Relaxed structures: Pnma BaSi2O5(100) on F-43m ZnS(111)A

3 cells of BaSi2O5(100) on 8 of ZnS(111)A, with [010] along [10-1]; the film is strained by −0.8% and −4.3% in the plane and +2.2% along its normal. The learned potential PET-MAD placed the film on the substrate, for up to three pairs of terminations. DFT then relaxed up to 6 Å on each side of the interface, with the rest of the substrate held and the rest of the film rigid, and the same atoms of each slab alone.

The strained slab of Pnma BaSi2O5(100) alone (18 Ba, 90 O and 36 Si atoms), relaxed in r2SCAN+rVV10:
144
Lattice="7.595 0 0 0 13.1549 0 0 0 33.6" pbc="T T F"
Ba 3.832 1.563 7.292
Ba 3.832 5.948 7.292
Ba 3.832 10.333 7.292
O 2.289 3.596 7.667
O 5.371 3.598 7.67
O 2.289 7.981 7.667
O 5.371 7.983 7.67
O 2.289 12.366 7.667
O 5.371 12.368 7.67
O 0.034 0.31 8.652
O 0.034 4.695 8.652
O 0.034 9.08 8.652
Si 1.534 4.146 8.942
Si 6.128 4.148 8.943
Si 1.534 8.531 8.941
Si 6.128 8.533 8.943
Si 1.534 12.916 8.941
Si 6.128 12.918 8.943
O 2.422 1.033 9.491
O 5.241 1.036 9.493
O 2.422 5.418 9.491
O 5.241 5.421 9.493
O 2.422 9.803 9.491
O 5.241 9.806 9.493
O 1.419 3.228 10.292
O 6.241 3.232 10.294
O 1.419 7.613 10.292
O 6.241 7.616 10.294
O 1.419 11.998 10.292
O 6.241 12.001 10.294
Si 2.305 1.972 10.822
Si 5.355 1.975 10.824
Si 2.305 6.357 10.822
Si 5.355 6.359 10.824
Si 2.305 10.742 10.822
Si 5.355 10.745 10.824
O 3.83 2.505 11.121
O 3.83 6.89 11.121
O 3.83 11.275 11.121
O 1.676 1.383 12.145
O 5.984 1.387 12.148
O 1.676 5.768 12.145
O 5.984 5.772 12.148
O 1.676 10.153 12.145
O 5.984 10.157 12.149
Ba 0.033 3.712 12.757
Ba 0.033 8.097 12.757
Ba 0.033 12.482 12.757
Ba 3.829 1.334 13.93
Ba 3.829 5.719 13.93
Ba 3.829 10.104 13.93
O 2.173 3.671 14.532
O 5.464 3.689 14.548
O 2.173 8.056 14.532
O 5.464 8.074 14.548
O 2.173 12.441 14.532
O 5.464 12.459 14.548
O 0.029 2.579 15.557
O 0.029 6.964 15.557
O 0.029 11.349 15.557
Si 1.55 3.103 15.868
Si 6.105 3.105 15.871
Si 1.55 7.488 15.868
Si 6.105 7.49 15.871
Si 1.55 11.873 15.868
Si 6.105 11.875 15.871
O 2.426 1.83 16.383
O 5.225 1.839 16.391
O 2.426 6.215 16.383
O 5.225 6.224 16.391
O 2.426 10.6 16.383
O 5.225 10.608 16.391
O 1.431 4.028 17.206
O 6.225 4.026 17.213
O 1.431 8.413 17.206
O 6.225 8.411 17.213
O 1.431 12.798 17.206
O 6.225 12.796 17.213
Si 2.308 0.912 17.726
Si 5.349 0.913 17.729
Si 2.308 5.297 17.726
Si 5.349 5.298 17.729
Si 2.308 9.682 17.726
Si 5.349 9.683 17.729
O 3.828 0.391 18.042
O 3.828 4.776 18.042
O 3.828 9.161 18.042
O 1.664 1.495 19.048
O 1.664 5.88 19.048
O 1.664 10.265 19.048
O 5.972 1.481 19.064
O 5.972 5.866 19.064
O 5.972 10.251 19.064
Ba 0.032 3.529 19.667
Ba 0.032 7.914 19.667
Ba 0.032 12.299 19.667
Ba 3.829 1.519 20.841
Ba 3.829 5.904 20.841
Ba 3.829 10.289 20.841
O 5.486 3.569 21.445
O 5.486 7.954 21.445
O 5.486 12.339 21.445
O 2.199 3.554 21.459
O 2.199 7.939 21.459
O 2.199 12.324 21.459
O 0.044 0.286 22.466
O 0.044 4.671 22.466
O 0.044 9.056 22.466
Si 1.568 4.144 22.779
Si 6.11 4.153 22.771
Si 1.568 8.529 22.779
Si 6.11 8.538 22.771
Si 1.568 12.914 22.779
Si 6.11 12.923 22.771
O 2.449 1.017 23.312
O 5.231 1.03 23.3
O 2.449 5.402 23.312
O 5.231 5.415 23.3
O 2.449 9.787 23.312
O 5.231 9.8 23.3
O 1.45 3.21 24.111
O 6.217 3.223 24.106
O 1.45 7.595 24.111
O 6.217 7.608 24.106
O 1.45 11.98 24.111
O 6.217 11.993 24.106
Si 2.334 1.935 24.664
Si 5.342 1.943 24.656
Si 2.334 6.32 24.664
Si 5.342 6.328 24.656
Si 2.334 10.705 24.664
Si 5.342 10.713 24.656
O 3.837 2.477 24.943
O 3.837 6.862 24.943
O 3.837 11.247 24.943
O 1.58 1.394 25.94
O 6.095 1.397 25.931
O 1.58 5.779 25.94
O 6.095 5.782 25.931
O 1.58 10.164 25.94
O 6.095 10.167 25.931
Ba 0.038 3.745 26.324
Ba 0.038 8.13 26.324
Ba 0.038 12.515 26.324

The interface (18 Ba, 90 O, 64 S, 36 Si and 64 Zn atoms), relaxed in r2SCAN+rVV10:
272
Lattice="7.595 0 0 0 13.1549 0 0 0 60.48" pbc="T T F"
S 1.9 1.062 7.01
S 3.834 4.409 7.011
S 7.563 4.409 7.013
S 5.697 7.64 7.01
S 0.036 10.987 7.011
S 3.766 10.986 7.013
Zn 0.385 2.419 7.945
Zn 3.415 2.419 7.942
Zn 1.9 5.043 7.943
Zn 5.698 5.488 7.885
Zn 4.182 8.997 7.945
Zn 7.212 8.996 7.942
Zn 5.697 11.621 7.943
Zn 1.901 12.065 7.885
S 3.81 2.186 10.207
S 7.578 2.185 10.208
S 1.898 5.5 10.207
S 5.697 5.483 10.23
S 0.013 8.763 10.207
S 3.781 8.762 10.208
S 1.899 12.06 10.23
S 5.695 12.078 10.207
Zn 1.896 3.291 10.999
Zn 5.694 3.311 10.987
Zn 3.815 6.568 10.987
Zn 7.577 6.57 10.986
Zn 1.896 9.888 10.987
Zn 5.694 9.868 10.999
Zn 0.018 13.145 10.987
Zn 3.779 13.148 10.986
S 0 0 13.316
S 3.798 0 13.316
S 1.899 3.289 13.316
S 5.696 3.289 13.316
S 0 6.577 13.316
S 3.798 6.577 13.316
S 1.899 9.866 13.316
S 5.696 9.866 13.316
Zn 1.899 1.096 14.091
Zn 5.696 1.096 14.091
Zn 0 4.385 14.091
Zn 3.798 4.385 14.091
Zn 1.899 7.674 14.091
Zn 5.696 7.674 14.091
Zn 0 10.962 14.091
Zn 3.798 10.962 14.091
S 1.899 1.096 16.416
S 5.696 1.096 16.416
S 0 4.385 16.416
S 3.798 4.385 16.416
S 1.899 7.674 16.416
S 5.696 7.674 16.416
S 0 10.962 16.416
S 3.798 10.962 16.416
Zn 0 2.192 17.192
Zn 3.798 2.192 17.192
Zn 1.899 5.481 17.192
Zn 5.696 5.481 17.192
Zn 0 8.77 17.192
Zn 3.798 8.77 17.192
Zn 1.899 12.059 17.192
Zn 5.696 12.059 17.192
S 0 2.192 19.517
S 3.798 2.192 19.517
S 1.899 5.481 19.517
S 5.696 5.481 19.517
S 0 8.77 19.517
S 3.798 8.77 19.517
S 1.899 12.059 19.517
S 5.696 12.059 19.517
Zn 0 0 20.292
Zn 3.798 0 20.292
Zn 1.899 3.289 20.292
Zn 5.696 3.289 20.292
Zn 0 6.577 20.292
Zn 3.798 6.577 20.292
Zn 1.899 9.866 20.292
Zn 5.696 9.866 20.292
S 0 0 22.618
S 3.798 0 22.618
S 1.899 3.289 22.618
S 5.696 3.289 22.618
S 0 6.577 22.618
S 3.798 6.577 22.618
S 1.899 9.866 22.618
S 5.696 9.866 22.618
Zn 1.899 1.096 23.393
Zn 5.696 1.096 23.393
Zn 0 4.385 23.393
Zn 3.798 4.385 23.393
Zn 1.899 7.674 23.393
Zn 5.696 7.674 23.393
Zn 0 10.962 23.393
Zn 3.798 10.962 23.393
S 1.856 1.146 25.736
S 5.743 1.147 25.735
S 3.8 4.345 25.726
S 0.003 4.372 25.694
S 1.855 7.72 25.735
S 5.744 7.721 25.734
S 0.002 10.95 25.691
S 3.799 10.92 25.724
Zn 1.903 5.5 26.387
Zn 5.697 5.5 26.384
Zn 1.903 12.078 26.38
Zn 5.696 12.079 26.378
Zn 3.8 2.122 26.556
Zn 3.799 8.695 26.553
Zn 0.002 2.274 26.692
Zn 0.002 8.85 26.685
S 1.817 5.481 28.688
S 5.788 5.483 28.684
S 1.816 12.062 28.677
S 5.787 12.063 28.674
S 3.802 1.918 28.879
S 3.801 8.479 28.873
Zn 0.004 0.162 29.09
S 0.005 2.396 29.142
Zn 0.005 6.741 29.091
S 0.004 8.974 29.129
Zn 3.802 12.789 29.632
Zn 3.804 6.191 29.654
Zn 2.21 9.977 29.734
Zn 5.394 9.978 29.732
Zn 2.21 3.408 29.759
Zn 5.399 3.408 29.754
S 3.808 4.399 31.226
S 3.804 10.995 31.18
Ba 3.891 1.569 34.442
Ba 3.891 5.909 34.428
Ba 3.892 10.319 34.452
O 2.332 3.893 34.826
O 5.452 3.891 34.824
O 2.337 8.272 34.799
O 5.446 8.272 34.799
O 2.341 12.7 34.826
O 5.443 12.699 34.825
O 0.095 2.783 35.835
O 0.094 7.174 35.808
O 0.095 11.585 35.807
Si 1.592 3.346 36.11
Si 6.192 3.346 36.109
Si 1.595 7.73 36.085
Si 6.189 7.73 36.085
Si 1.593 12.136 36.098
Si 6.191 12.136 36.098
O 2.487 6.465 36.643
O 5.297 6.465 36.644
O 2.481 10.864 36.646
O 5.304 10.864 36.648
O 2.495 2.085 36.66
O 5.289 2.085 36.66
O 1.482 8.66 37.43
O 6.302 8.659 37.43
O 1.479 4.274 37.453
O 6.304 4.274 37.452
O 1.478 13.048 37.454
O 6.306 13.048 37.453
Si 2.37 1.143 37.986
Si 5.414 1.143 37.986
Si 2.368 5.532 37.976
Si 5.415 5.531 37.976
Si 2.366 9.915 37.968
Si 5.418 9.914 37.97
O 3.892 0.606 38.291
O 3.892 4.996 38.278
O 3.892 9.384 38.265
O 1.739 1.734 39.308
O 6.044 1.732 39.31
O 1.741 6.124 39.299
O 6.043 6.121 39.301
O 1.737 10.496 39.296
O 6.047 10.493 39.299
Ba 0.096 3.793 39.908
Ba 0.096 8.178 39.908
Ba 0.096 12.563 39.908
Ba 3.891 1.786 41.081
Ba 3.891 6.171 41.081
Ba 3.891 10.556 41.081
O 2.235 3.834 41.683
O 5.526 3.816 41.699
O 2.235 8.219 41.683
O 5.526 8.201 41.699
O 2.235 12.604 41.683
O 5.526 12.586 41.699
O 0.091 0.541 42.708
O 0.091 4.926 42.708
O 0.091 9.311 42.708
Si 1.612 0.017 43.019
Si 6.167 0.015 43.022
Si 1.612 4.402 43.019
Si 6.167 4.399 43.022
Si 1.612 8.787 43.019
Si 6.167 8.784 43.022
O 2.488 1.29 43.534
O 5.287 1.281 43.542
O 2.488 5.675 43.534
O 5.287 5.666 43.542
O 2.488 10.06 43.534
O 5.287 10.051 43.542
O 1.493 3.477 44.357
O 6.287 3.479 44.364
O 1.493 7.862 44.357
O 6.287 7.864 44.364
O 1.493 12.247 44.357
O 6.287 12.249 44.364
Si 2.37 2.208 44.877
Si 5.411 2.207 44.88
Si 2.37 6.593 44.877
Si 5.411 6.592 44.88
Si 2.37 10.978 44.877
Si 5.411 10.977 44.88
O 3.89 2.729 45.193
O 3.89 7.114 45.193
O 3.89 11.499 45.193
O 1.727 1.625 46.199
O 6.035 1.639 46.215
O 1.727 6.01 46.199
O 6.035 6.024 46.215
O 1.727 10.395 46.199
O 6.035 10.409 46.215
Ba 0.095 3.976 46.818
Ba 0.095 8.361 46.818
Ba 0.095 12.746 46.818
Ba 3.892 1.601 47.992
Ba 3.892 5.986 47.992
Ba 3.892 10.371 47.992
O 5.549 3.936 48.596
O 2.261 3.951 48.61
O 2.261 8.336 48.61
O 5.549 8.321 48.596
O 2.261 12.721 48.61
O 5.549 12.706 48.596
O 0.107 2.834 49.617
O 0.107 7.219 49.617
O 0.107 11.604 49.617
Si 1.63 3.361 49.93
Si 6.173 3.352 49.922
Si 1.63 7.746 49.93
Si 6.173 7.736 49.922
Si 1.63 12.131 49.93
Si 6.173 12.121 49.922
O 2.511 2.103 50.463
O 5.293 2.09 50.451
O 2.511 6.488 50.463
O 5.293 6.475 50.451
O 2.511 10.873 50.463
O 5.293 10.86 50.451
O 1.512 4.295 51.262
O 6.279 4.282 51.257
O 1.512 8.68 51.262
O 6.279 8.667 51.257
O 1.512 13.065 51.262
O 6.279 13.052 51.257
Si 2.396 1.185 51.815
Si 5.404 1.177 51.807
Si 2.396 5.569 51.815
Si 5.404 5.562 51.807
Si 5.404 9.947 51.807
Si 2.396 9.954 51.815
O 3.899 0.643 52.094
O 3.899 5.028 52.094
O 3.899 9.413 52.094
O 1.643 1.726 53.091
O 6.157 1.723 53.082
O 1.643 6.111 53.091
O 6.157 6.108 53.082
O 1.643 10.496 53.091
O 6.157 10.493 53.082
Ba 0.1 3.76 53.475
Ba 0.1 8.145 53.475
Ba 0.1 12.529 53.475
